Relaxed structures from a DFT study of the reaction Ga (adatom) + Si (top layer) → Ga (top layer) + Si (adatom) (an adatom's exchange into the top layer) on clean Si(001)-2×1, strained by −3.0% in its plane

They can include metastable forms and reference structures, such as a clean host or a free molecule. Learned potentials proposed many of the starting structures, and made any amorphous part.

A slab (GaH32Si112, net moment 1 μB), relaxed in r2SCAN+rVV10 with the first 64 atoms held:
145
Lattice="14.9135 0 0 0 14.9135 0 0 0 25" pbc="T T F"
H 1.864 0.753 6
H 5.593 0.753 6
H 9.321 0.753 6
H 13.049 0.753 6
H 1.864 2.975 6
H 5.593 2.975 6
H 9.321 2.975 6
H 13.049 2.975 6
H 1.864 4.482 6
H 5.593 4.482 6
H 9.321 4.482 6
H 13.049 4.482 6
H 1.864 6.704 6
H 5.593 6.704 6
H 9.321 6.704 6
H 13.049 6.704 6
H 1.864 8.21 6
H 5.593 8.21 6
H 9.321 8.21 6
H 13.049 8.21 6
H 1.864 10.432 6
H 5.593 10.432 6
H 9.321 10.432 6
H 13.049 10.432 6
H 1.864 11.938 6
H 5.593 11.938 6
H 9.321 11.938 6
H 13.049 11.938 6
H 1.864 14.16 6
H 5.593 14.16 6
H 9.321 14.16 6
H 13.049 14.16 6
Si 1.864 1.864 6.993
Si 5.593 1.864 6.993
Si 9.321 1.864 6.993
Si 13.049 1.864 6.993
Si 1.864 5.593 6.993
Si 5.593 5.593 6.993
Si 9.321 5.593 6.993
Si 13.049 5.593 6.993
Si 1.864 9.321 6.993
Si 5.593 9.321 6.993
Si 9.321 9.321 6.993
Si 13.049 9.321 6.993
Si 1.864 13.049 6.993
Si 5.593 13.049 6.993
Si 9.321 13.049 6.993
Si 13.049 13.049 6.993
Si 0 1.864 8.38
Si 3.728 1.864 8.38
Si 7.457 1.864 8.38
Si 11.185 1.864 8.38
Si 0 5.593 8.38
Si 3.728 5.593 8.38
Si 7.457 5.593 8.38
Si 11.185 5.593 8.38
Si 0 9.321 8.38
Si 3.728 9.321 8.38
Si 7.457 9.321 8.38
Si 11.185 9.321 8.38
Si 0 13.049 8.38
Si 3.728 13.049 8.38
Si 7.457 13.049 8.38
Si 11.185 13.049 8.38
Si 3.745 0 9.766
Si 7.398 0 9.768
Si 11.207 0 9.772
Si 14.852 0 9.772
Si 3.764 3.724 9.759
Si 7.448 3.725 9.756
Si 11.254 3.731 9.782
Si 14.878 3.732 9.776
Si 3.741 7.457 9.757
Si 7.407 7.457 9.76
Si 11.233 7.457 9.764
Si 14.847 7.457 9.775
Si 3.763 11.19 9.759
Si 7.448 11.189 9.756
Si 11.255 11.182 9.782
Si 14.879 11.182 9.777
Si 9.321 7.457 11.038
Si 1.841 0 11.069
Si 9.297 0 11.07
Si 1.87 3.737 11.074
Si 9.344 3.73 11.07
Si 1.84 7.457 11.061
Si 1.871 11.177 11.075
Si 9.345 11.186 11.07
Si 5.566 0 11.238
Si 5.612 3.689 11.191
Si 5.569 7.456 11.213
Si 5.612 11.224 11.191
Si 13.024 0 11.259
Si 13.076 3.755 11.291
Si 13.031 7.456 11.282
Si 13.075 11.157 11.292
Si 1.865 1.867 12.429
Si 9.325 1.866 12.436
Si 1.858 5.604 12.43
Si 9.377 5.611 12.406
Si 1.857 9.309 12.431
Si 9.376 9.304 12.404
Si 1.866 13.048 12.431
Si 9.326 13.049 12.438
Si 5.561 5.551 12.58
Si 5.56 9.362 12.58
Si 5.595 1.86 12.666
Si 13.061 1.867 12.695
Si 13.062 13.045 12.694
Si 5.595 13.053 12.665
Si 13.061 5.622 12.76
Si 13.059 9.29 12.761
Si 7.515 5.601 13.827
Si 7.515 9.312 13.827
Si 3.65 5.47 13.905
Si 3.649 9.443 13.906
Si 7.539 1.736 13.981
Si 0.105 1.755 13.997
Si 3.651 1.981 13.968
Si 11.1 1.977 13.989
Si 11.048 5.544 14.034
Si 0.145 5.753 14.046
Si 0.144 9.156 14.047
Si 11.046 9.369 14.033
Si 3.652 12.934 13.97
Si 11.102 12.937 13.991
Si 0.105 13.156 13.998
Si 7.538 13.177 13.981
Si 2.752 0 14.724
Si 10.188 0 14.73
Si 1.03 3.74 14.728
Si 8.474 3.696 14.723
Si 1.027 11.17 14.728
Si 8.473 11.217 14.723
Si 3.167 7.456 15.034
Si 7.896 7.456 15.19
Si 10.371 7.456 15.224
Si 0.554 -0.001 15.523
Si 7.982 0 15.521
Si 3.249 3.747 15.48
Si 10.662 3.734 15.513
Si 3.247 11.166 15.478
Si 10.661 11.178 15.512
Si 0.738 7.455 15.631
Ga 5.477 7.456 15.997

A slab (GaH32Si112, net moment 1 μB), relaxed in r2SCAN+rVV10 with the first 64 atoms held:
145
Lattice="14.9135 0 0 0 14.9135 0 0 0 25" pbc="T T F"
H 1.864 0.753 6
H 5.593 0.753 6
H 9.321 0.753 6
H 13.049 0.753 6
H 1.864 2.975 6
H 5.593 2.975 6
H 9.321 2.975 6
H 13.049 2.975 6
H 1.864 4.482 6
H 5.593 4.482 6
H 9.321 4.482 6
H 13.049 4.482 6
H 1.864 6.704 6
H 5.593 6.704 6
H 9.321 6.704 6
H 13.049 6.704 6
H 1.864 8.21 6
H 5.593 8.21 6
H 9.321 8.21 6
H 13.049 8.21 6
H 1.864 10.432 6
H 5.593 10.432 6
H 9.321 10.432 6
H 13.049 10.432 6
H 1.864 11.938 6
H 5.593 11.938 6
H 9.321 11.938 6
H 13.049 11.938 6
H 1.864 14.16 6
H 5.593 14.16 6
H 9.321 14.16 6
H 13.049 14.16 6
Si 1.864 1.864 6.993
Si 5.593 1.864 6.993
Si 9.321 1.864 6.993
Si 13.049 1.864 6.993
Si 1.864 5.593 6.993
Si 5.593 5.593 6.993
Si 9.321 5.593 6.993
Si 13.049 5.593 6.993
Si 1.864 9.321 6.993
Si 5.593 9.321 6.993
Si 9.321 9.321 6.993
Si 13.049 9.321 6.993
Si 1.864 13.049 6.993
Si 5.593 13.049 6.993
Si 9.321 13.049 6.993
Si 13.049 13.049 6.993
Si 0 1.864 8.38
Si 3.728 1.864 8.38
Si 7.457 1.864 8.38
Si 11.185 1.864 8.38
Si 0 5.593 8.38
Si 3.728 5.593 8.38
Si 7.457 5.593 8.38
Si 11.185 5.593 8.38
Si 0 9.321 8.38
Si 3.728 9.321 8.38
Si 7.457 9.321 8.38
Si 11.185 9.321 8.38
Si 0 13.049 8.38
Si 3.728 13.049 8.38
Si 7.457 13.049 8.38
Si 11.185 13.049 8.38
Si 3.787 0 9.768
Si 7.441 0 9.766
Si 11.247 0 9.772
Si 14.892 0 9.772
Si 3.737 3.725 9.756
Si 7.422 3.724 9.759
Si 11.219 3.732 9.777
Si 14.844 3.732 9.782
Si 3.778 7.457 9.76
Si 7.444 7.457 9.757
Si 11.252 7.457 9.775
Si 14.866 7.457 9.764
Si 3.737 11.189 9.756
Si 7.421 11.19 9.759
Si 11.22 11.182 9.776
Si 14.845 11.182 9.782
Si 1.864 7.456 11.037
Si 1.888 -0.001 11.07
Si 9.344 0 11.068
Si 1.841 3.728 11.071
Si 9.314 3.736 11.076
Si 9.345 7.457 11.06
Si 1.841 11.183 11.071
Si 9.315 11.177 11.074
Si 5.619 0 11.238
Si 5.573 3.69 11.191
Si 5.616 7.457 11.213
Si 5.573 11.225 11.191
Si 13.074 0 11.259
Si 13.023 3.756 11.292
Si 13.068 7.457 11.282
Si 13.023 11.158 11.291
Si 1.86 1.864 12.437
Si 9.32 1.866 12.431
Si 1.809 5.61 12.405
Si 9.328 5.605 12.431
Si 1.808 9.302 12.406
Si 9.327 9.31 12.43
Si 1.86 13.047 12.437
Si 9.32 13.047 12.429
Si 5.625 5.552 12.581
Si 5.624 9.363 12.58
Si 5.59 1.86 12.665
Si 13.037 1.868 12.694
Si 13.038 13.046 12.695
Si 5.59 13.054 12.666
Si 13.04 5.623 12.761
Si 13.038 9.292 12.76
Si 3.671 5.603 13.828
Si 3.67 9.313 13.827
Si 7.536 5.472 13.906
Si 7.535 9.443 13.905
Si 3.647 1.737 13.981
Si 11.081 1.758 13.998
Si 0.084 1.976 13.991
Si 7.533 1.979 13.97
Si 0.139 5.545 14.033
Si 11.041 5.757 14.047
Si 11.04 9.16 14.046
Si 0.138 9.368 14.034
Si 0.085 12.936 13.99
Si 7.535 12.933 13.968
Si 3.647 13.179 13.982
Si 11.08 13.158 13.997
Si 0.997 -0.001 14.73
Si 8.434 0 14.724
Si 2.712 3.697 14.723
Si 10.158 3.743 14.728
Si 2.711 11.219 14.723
Si 10.155 11.173 14.728
Si 8.017 7.458 15.037
Si 0.811 7.457 15.23
Si 3.288 7.458 15.191
Si 3.204 0.001 15.521
Si 10.631 0.001 15.523
Si 0.525 3.735 15.511
Si 7.938 3.748 15.478
Si 0.524 11.178 15.512
Si 7.936 11.166 15.479
Si 10.449 7.459 15.631
Ga 5.708 7.458 15.993

A slab (GaH32Si112, net moment 1 μB), relaxed in r2SCAN+rVV10 with the first 64 atoms held:
145
Lattice="14.9135 0 0 0 14.9135 0 0 0 25" pbc="T T F"
H 1.864 0.753 6
H 5.593 0.753 6
H 9.321 0.753 6
H 13.049 0.753 6
H 1.864 2.975 6
H 5.593 2.975 6
H 9.321 2.975 6
H 13.049 2.975 6
H 1.864 4.482 6
H 5.593 4.482 6
H 9.321 4.482 6
H 13.049 4.482 6
H 1.864 6.704 6
H 5.593 6.704 6
H 9.321 6.704 6
H 13.049 6.704 6
H 1.864 8.21 6
H 5.593 8.21 6
H 9.321 8.21 6
H 13.049 8.21 6
H 1.864 10.432 6
H 5.593 10.432 6
H 9.321 10.432 6
H 13.049 10.432 6
H 1.864 11.938 6
H 5.593 11.938 6
H 9.321 11.938 6
H 13.049 11.938 6
H 1.864 14.16 6
H 5.593 14.16 6
H 9.321 14.16 6
H 13.049 14.16 6
Si 1.864 1.864 6.993
Si 5.593 1.864 6.993
Si 9.321 1.864 6.993
Si 13.049 1.864 6.993
Si 1.864 5.593 6.993
Si 5.593 5.593 6.993
Si 9.321 5.593 6.993
Si 13.049 5.593 6.993
Si 1.864 9.321 6.993
Si 5.593 9.321 6.993
Si 9.321 9.321 6.993
Si 13.049 9.321 6.993
Si 1.864 13.049 6.993
Si 5.593 13.049 6.993
Si 9.321 13.049 6.993
Si 13.049 13.049 6.993
Si 0 1.864 8.38
Si 3.728 1.864 8.38
Si 7.457 1.864 8.38
Si 11.185 1.864 8.38
Si 0 5.593 8.38
Si 3.728 5.593 8.38
Si 7.457 5.593 8.38
Si 11.185 5.593 8.38
Si 0 9.321 8.38
Si 3.728 9.321 8.38
Si 7.457 9.321 8.38
Si 11.185 9.321 8.38
Si 0 13.049 8.38
Si 3.728 13.049 8.38
Si 7.457 13.049 8.38
Si 11.185 13.049 8.38
Si 3.756 0.003 9.77
Si 7.403 0.003 9.777
Si 11.199 0.002 9.772
Si 3.787 3.726 9.766
Si 7.433 3.728 9.762
Si 11.237 3.729 9.773
Si 14.898 3.726 9.76
Si 3.744 7.459 9.76
Si 7.405 7.457 9.773
Si 11.209 7.458 9.762
Si 14.855 7.459 9.765
Si 3.782 11.189 9.764
Si 7.443 11.184 9.772
Si 11.239 11.183 9.777
Si 14.885 11.182 9.77
Si 14.86 14.91 9.763
Si 1.847 0.001 11.063
Si 9.299 0.01 11.091
Si 1.887 3.727 11.063
Si 9.329 3.729 11.069
Si 1.842 7.459 11.063
Si 9.313 7.455 11.069
Si 1.881 11.185 11.063
Si 9.343 11.175 11.09
Si 5.616 3.726 11.238
Si 13.083 3.716 11.232
Si 5.559 7.469 11.232
Si 13.026 7.459 11.238
Si 5.613 11.206 11.232
Si 13.029 14.892 11.232
Si 5.573 0.017 11.258
Si 13.069 11.168 11.258
Si 1.875 1.864 12.428
Si 1.864 5.593 12.423
Si 9.321 5.593 12.426
Si 1.853 9.322 12.428
Si 1.864 13.05 12.424
Si 9.321 13.049 12.448
Si 9.319 1.888 12.455
Si 9.323 9.296 12.454
Si 13.08 1.841 12.648
Si 5.568 5.599 12.644
Si 13.074 5.586 12.644
Si 5.561 9.344 12.648
Si 5.611 1.882 12.699
Si 13.03 9.303 12.699
Si 13.048 13.037 12.678
Si 5.594 13.061 12.678
Si 11.138 1.917 13.941
Si 11.125 5.439 13.917
Si 7.517 5.744 13.916
Si 7.504 9.268 13.94
Si 0.097 1.734 13.977
Si 7.567 1.822 14.017
Si 3.648 1.991 13.983
Si 3.638 5.48 13.972
Si 0.09 5.705 13.972
Si 0.08 9.194 13.984
Si 11.074 9.362 14.017
Si 3.631 9.451 13.976
Si 3.639 12.938 13.974
Si 11.105 12.896 13.995
Si 0.089 13.16 13.975
Si 7.537 13.203 13.996
Si 2.742 0.008 14.723
Si 0.988 3.721 14.717
Si 2.74 7.463 14.717
Si 0.986 11.177 14.723
Si 8.434 11.219 14.727
Si 10.208 14.879 14.727
Si 8.352 3.822 14.903
Si 10.284 7.361 14.896
Si 10.712 3.697 15.441
Si 7.928 7.487 15.441
Si 8.008 0.037 15.515
Si 3.19 3.737 15.514
Si 0.538 7.448 15.514
Si 10.633 11.148 15.514
Si 3.19 11.194 15.515
Si 0.539 14.905 15.515
Ga 9.317 5.586 16.82

A slab (GaH32Si112, net moment 1 μB), relaxed in r2SCAN+rVV10 with the first 64 atoms held:
145
Lattice="14.9135 0 0 0 14.9135 0 0 0 25" pbc="T T F"
H 1.864 0.753 6
H 5.593 0.753 6
H 9.321 0.753 6
H 13.049 0.753 6
H 1.864 2.975 6
H 5.593 2.975 6
H 9.321 2.975 6
H 13.049 2.975 6
H 1.864 4.482 6
H 5.593 4.482 6
H 9.321 4.482 6
H 13.049 4.482 6
H 1.864 6.704 6
H 5.593 6.704 6
H 9.321 6.704 6
H 13.049 6.704 6
H 1.864 8.21 6
H 5.593 8.21 6
H 9.321 8.21 6
H 13.049 8.21 6
H 1.864 10.432 6
H 5.593 10.432 6
H 9.321 10.432 6
H 13.049 10.432 6
H 1.864 11.938 6
H 5.593 11.938 6
H 9.321 11.938 6
H 13.049 11.938 6
H 1.864 14.16 6
H 5.593 14.16 6
H 9.321 14.16 6
H 13.049 14.16 6
Si 1.864 1.864 6.993
Si 5.593 1.864 6.993
Si 9.321 1.864 6.993
Si 13.049 1.864 6.993
Si 1.864 5.593 6.993
Si 5.593 5.593 6.993
Si 9.321 5.593 6.993
Si 13.049 5.593 6.993
Si 1.864 9.321 6.993
Si 5.593 9.321 6.993
Si 9.321 9.321 6.993
Si 13.049 9.321 6.993
Si 1.864 13.049 6.993
Si 5.593 13.049 6.993
Si 9.321 13.049 6.993
Si 13.049 13.049 6.993
Si 0 1.864 8.38
Si 3.728 1.864 8.38
Si 7.457 1.864 8.38
Si 11.185 1.864 8.38
Si 0 5.593 8.38
Si 3.728 5.593 8.38
Si 7.457 5.593 8.38
Si 11.185 5.593 8.38
Si 0 9.321 8.38
Si 3.728 9.321 8.38
Si 7.457 9.321 8.38
Si 11.185 9.321 8.38
Si 0 13.049 8.38
Si 3.728 13.049 8.38
Si 7.457 13.049 8.38
Si 11.185 13.049 8.38
Si 3.749 0 9.767
Si 7.396 0 9.77
Si 11.205 0 9.765
Si 14.853 0 9.769
Si 3.786 3.726 9.766
Si 7.44 3.729 9.767
Si 11.238 3.73 9.775
Si 14.893 3.727 9.763
Si 3.746 7.457 9.765
Si 7.401 7.457 9.769
Si 11.208 7.456 9.765
Si 14.852 7.457 9.769
Si 3.786 11.187 9.766
Si 7.441 11.185 9.768
Si 11.239 11.184 9.775
Si 14.894 11.187 9.763
Si 1.843 0 11.064
Si 1.884 3.728 11.063
Si 9.337 3.737 11.083
Si 1.841 7.457 11.064
Si 9.304 7.455 11.064
Si 1.885 11.187 11.062
Si 9.338 11.178 11.084
Si 9.3 14.912 11.064
Si 5.565 0 11.249
Si 13.02 -0.001 11.246
Si 5.619 3.72 11.236
Si 13.079 3.725 11.241
Si 5.565 7.456 11.239
Si 13.024 7.456 11.247
Si 5.619 11.195 11.236
Si 13.079 11.189 11.24
Si 1.865 1.865 12.427
Si 9.323 1.861 12.43
Si 1.863 5.592 12.427
Si 9.345 5.61 12.446
Si 1.864 9.323 12.426
Si 9.346 9.302 12.441
Si 1.866 13.05 12.428
Si 9.324 13.052 12.436
Si 5.596 1.865 12.68
Si 13.051 1.862 12.675
Si 5.577 5.585 12.657
Si 13.053 5.584 12.67
Si 5.575 9.329 12.655
Si 13.055 9.329 12.668
Si 13.052 13.05 12.676
Si 5.597 13.05 12.679
Si 7.528 5.654 13.949
Si 7.528 9.262 13.94
Si 0.089 1.745 13.979
Si 7.549 1.738 13.984
Si 3.641 1.984 13.977
Si 11.1 1.971 13.98
Si 3.639 5.471 13.976
Si 11.105 5.505 13.969
Si 0.087 5.708 13.975
Si 0.087 9.203 13.974
Si 3.639 9.444 13.976
Si 11.106 9.403 13.963
Si 3.643 12.932 13.978
Si 11.104 12.94 13.986
Si 0.09 13.166 13.979
Si 7.547 13.18 13.989
Si 2.741 0.001 14.723
Si 10.191 -0.001 14.734
Si 0.99 3.728 14.723
Si 8.478 3.706 14.723
Si 2.742 7.457 14.718
Si 0.991 11.183 14.724
Si 8.474 11.209 14.72
Si 10.604 7.457 15.114
Si 8.094 7.461 15.31
Si 0.538 -0.001 15.515
Si 7.987 0.003 15.534
Si 3.195 3.728 15.517
Si 10.679 3.74 15.487
Si 0.537 7.456 15.509
Si 3.196 11.187 15.516
Si 10.676 11.166 15.483
Ga 9.538 7.55 17.4

A slab (GaH32Si112, net moment 1 μB), relaxed in r2SCAN+rVV10 with the first 64 atoms held:
145
Lattice="14.9135 0 0 0 14.9135 0 0 0 25" pbc="T T F"
H 1.864 0.753 6
H 5.593 0.753 6
H 9.321 0.753 6
H 13.049 0.753 6
H 1.864 2.975 6
H 5.593 2.975 6
H 9.321 2.975 6
H 13.049 2.975 6
H 1.864 4.482 6
H 5.593 4.482 6
H 9.321 4.482 6
H 13.049 4.482 6
H 1.864 6.704 6
H 5.593 6.704 6
H 9.321 6.704 6
H 13.049 6.704 6
H 1.864 8.21 6
H 5.593 8.21 6
H 9.321 8.21 6
H 13.049 8.21 6
H 1.864 10.432 6
H 5.593 10.432 6
H 9.321 10.432 6
H 13.049 10.432 6
H 1.864 11.938 6
H 5.593 11.938 6
H 9.321 11.938 6
H 13.049 11.938 6
H 1.864 14.16 6
H 5.593 14.16 6
H 9.321 14.16 6
H 13.049 14.16 6
Si 1.864 1.864 6.993
Si 5.593 1.864 6.993
Si 9.321 1.864 6.993
Si 13.049 1.864 6.993
Si 1.864 5.593 6.993
Si 5.593 5.593 6.993
Si 9.321 5.593 6.993
Si 13.049 5.593 6.993
Si 1.864 9.321 6.993
Si 5.593 9.321 6.993
Si 9.321 9.321 6.993
Si 13.049 9.321 6.993
Si 1.864 13.049 6.993
Si 5.593 13.049 6.993
Si 9.321 13.049 6.993
Si 13.049 13.049 6.993
Si 0 1.864 8.38
Si 3.728 1.864 8.38
Si 7.457 1.864 8.38
Si 11.185 1.864 8.38
Si 0 5.593 8.38
Si 3.728 5.593 8.38
Si 7.457 5.593 8.38
Si 11.185 5.593 8.38
Si 0 9.321 8.38
Si 3.728 9.321 8.38
Si 7.457 9.321 8.38
Si 11.185 9.321 8.38
Si 0 13.049 8.38
Si 3.728 13.049 8.38
Si 7.457 13.049 8.38
Si 11.185 13.049 8.38
Si 3.764 0.004 9.759
Si 7.448 0.004 9.756
Si 3.745 3.728 9.766
Si 7.398 3.728 9.768
Si 11.207 3.728 9.772
Si 14.852 3.729 9.772
Si 3.764 7.452 9.759
Si 7.448 7.453 9.756
Si 11.254 7.46 9.782
Si 14.878 7.46 9.776
Si 3.741 11.185 9.757
Si 7.407 11.185 9.76
Si 11.233 11.185 9.764
Si 14.847 11.185 9.775
Si 11.255 14.91 9.782
Si 14.879 14.91 9.777
Si 9.32 11.185 11.037
Si 9.345 0.001 11.071
Si 1.842 3.728 11.068
Si 9.297 3.729 11.069
Si 1.87 7.465 11.074
Si 9.344 7.458 11.071
Si 1.84 11.185 11.06
Si 1.871 14.906 11.075
Si 5.612 0.039 11.191
Si 5.566 3.728 11.238
Si 5.612 7.417 11.191
Si 5.568 11.185 11.213
Si 13.025 3.728 11.259
Si 13.076 7.484 11.291
Si 13.031 11.185 11.282
Si 13.075 14.885 11.291
Si 1.866 1.863 12.43
Si 9.326 1.864 12.438
Si 1.865 5.595 12.429
Si 9.325 5.594 12.436
Si 1.857 9.332 12.43
Si 9.376 9.339 12.405
Si 1.857 13.038 12.431
Si 9.375 13.032 12.404
Si 5.56 9.28 12.58
Si 5.559 13.09 12.58
Si 5.595 1.869 12.665
Si 13.062 1.86 12.694
Si 5.595 5.588 12.666
Si 13.061 5.596 12.695
Si 13.06 9.35 12.76
Si 13.059 13.019 12.761
Si 7.514 9.329 13.827
Si 7.514 13.04 13.827
Si 3.649 9.198 13.905
Si 3.649 13.171 13.906
Si 3.652 1.749 13.97
Si 11.102 1.753 13.991
Si 0.105 1.97 13.998
Si 7.538 1.993 13.981
Si 0.105 5.483 13.998
Si 7.538 5.463 13.981
Si 3.651 5.709 13.968
Si 11.1 5.705 13.989
Si 11.047 9.272 14.033
Si 0.144 9.481 14.046
Si 0.144 12.885 14.047
Si 11.046 13.098 14.032
Si 8.472 0.032 14.722
Si 2.752 3.729 14.724
Si 10.188 3.729 14.731
Si 8.473 7.424 14.723
Si 1.029 7.468 14.728
Si 1.027 14.898 14.728
Si 3.164 11.185 15.034
Si 7.896 11.184 15.191
Si 10.373 11.185 15.224
Si 0.554 3.727 15.523
Si 7.981 3.728 15.522
Si 3.248 7.476 15.48
Si 10.661 7.463 15.511
Si 3.247 14.895 15.478
Si 10.66 14.907 15.51
Si 0.734 11.183 15.631
Ga 5.472 11.184 15.993

A slab (GaH32Si112, net moment 1 μB), relaxed in r2SCAN+rVV10 with the first 64 atoms held:
145
Lattice="14.9135 0 0 0 14.9135 0 0 0 25" pbc="T T F"
H 1.864 0.753 6
H 5.593 0.753 6
H 9.321 0.753 6
H 13.049 0.753 6
H 1.864 2.975 6
H 5.593 2.975 6
H 9.321 2.975 6
H 13.049 2.975 6
H 1.864 4.482 6
H 5.593 4.482 6
H 9.321 4.482 6
H 13.049 4.482 6
H 1.864 6.704 6
H 5.593 6.704 6
H 9.321 6.704 6
H 13.049 6.704 6
H 1.864 8.21 6
H 5.593 8.21 6
H 9.321 8.21 6
H 13.049 8.21 6
H 1.864 10.432 6
H 5.593 10.432 6
H 9.321 10.432 6
H 13.049 10.432 6
H 1.864 11.938 6
H 5.593 11.938 6
H 9.321 11.938 6
H 13.049 11.938 6
H 1.864 14.16 6
H 5.593 14.16 6
H 9.321 14.16 6
H 13.049 14.16 6
Si 1.864 1.864 6.993
Si 5.593 1.864 6.993
Si 9.321 1.864 6.993
Si 13.049 1.864 6.993
Si 1.864 5.593 6.993
Si 5.593 5.593 6.993
Si 9.321 5.593 6.993
Si 13.049 5.593 6.993
Si 1.864 9.321 6.993
Si 5.593 9.321 6.993
Si 9.321 9.321 6.993
Si 13.049 9.321 6.993
Si 1.864 13.049 6.993
Si 5.593 13.049 6.993
Si 9.321 13.049 6.993
Si 13.049 13.049 6.993
Si 0 1.864 8.38
Si 3.728 1.864 8.38
Si 7.457 1.864 8.38
Si 11.185 1.864 8.38
Si 0 5.593 8.38
Si 3.728 5.593 8.38
Si 7.457 5.593 8.38
Si 11.185 5.593 8.38
Si 0 9.321 8.38
Si 3.728 9.321 8.38
Si 7.457 9.321 8.38
Si 11.185 9.321 8.38
Si 0 13.049 8.38
Si 3.728 13.049 8.38
Si 7.457 13.049 8.38
Si 11.185 13.049 8.38
Si 3.793 0.001 9.771
Si 7.445 0.002 9.772
Si 11.243 0.001 9.775
Si 14.892 0.002 9.772
Si 3.746 3.727 9.765
Si 7.39 3.724 9.766
Si 11.201 3.726 9.763
Si 14.858 3.724 9.761
Si 3.787 7.458 9.77
Si 7.42 7.462 9.759
Si 11.229 7.456 9.771
Si 14.895 7.46 9.761
Si 3.757 11.186 9.765
Si 7.411 11.182 9.778
Si 11.208 11.184 9.765
Si 14.86 11.187 9.767
Si 1.889 0.004 11.066
Si 9.347 0.006 11.086
Si 1.841 3.728 11.062
Si 9.293 3.704 11.056
Si 1.882 7.459 11.064
Si 9.317 7.46 11.06
Si 1.851 11.189 11.061
Si 9.318 11.171 11.083
Si 5.626 0.005 11.249
Si 5.559 3.725 11.245
Si 13.028 3.71 11.227
Si 13.073 7.464 11.229
Si 5.572 11.187 11.248
Si 13.027 11.196 11.239
Si 13.073 0.006 11.257
Si 5.613 7.46 11.252
Si 1.868 1.868 12.432
Si 1.848 5.593 12.424
Si 9.191 5.582 12.374
Si 1.875 9.326 12.424
Si 9.308 9.3 12.449
Si 9.327 13.043 12.434
Si 1.87 13.051 12.427
Si 9.334 1.869 12.459
Si 13.078 5.585 12.626
Si 5.608 1.867 12.683
Si 13.041 1.871 12.695
Si 5.577 5.588 12.673
Si 5.602 9.328 12.682
Si 13.08 9.328 12.66
Si 5.601 13.053 12.677
Si 13.05 13.05 12.685
Si 11.041 5.6 13.755
Si 3.65 1.75 13.981
Si 11.091 1.781 14.01
Si 0.088 1.983 13.979
Si 7.554 2.007 13.999
Si 0.076 5.47 13.982
Si 7.512 5.462 13.98
Si 3.626 5.709 13.969
Si 3.647 9.205 13.978
Si 11.133 9.307 13.963
Si 0.102 9.449 13.976
Si 7.558 9.418 13.983
Si 0.094 12.931 13.977
Si 7.553 12.95 13.981
Si 3.647 13.167 13.977
Si 11.1 13.184 13.993
Si 0.996 0.001 14.721
Si 8.455 0.022 14.726
Si 2.734 3.727 14.727
Si 0.986 7.456 14.712
Si 2.744 11.186 14.724
Si 10.147 11.238 14.761
Si 10.293 3.742 14.98
Si 8.057 7.429 15.074
Si 10.44 7.413 15.124
Si 3.197 0.001 15.511
Si 10.656 0.015 15.52
Si 0.525 3.726 15.52
Si 3.185 7.454 15.507
Si 0.54 11.19 15.52
Si 7.947 11.189 15.511
Si 7.931 3.754 15.556
Ga 11.044 5.495 16.558
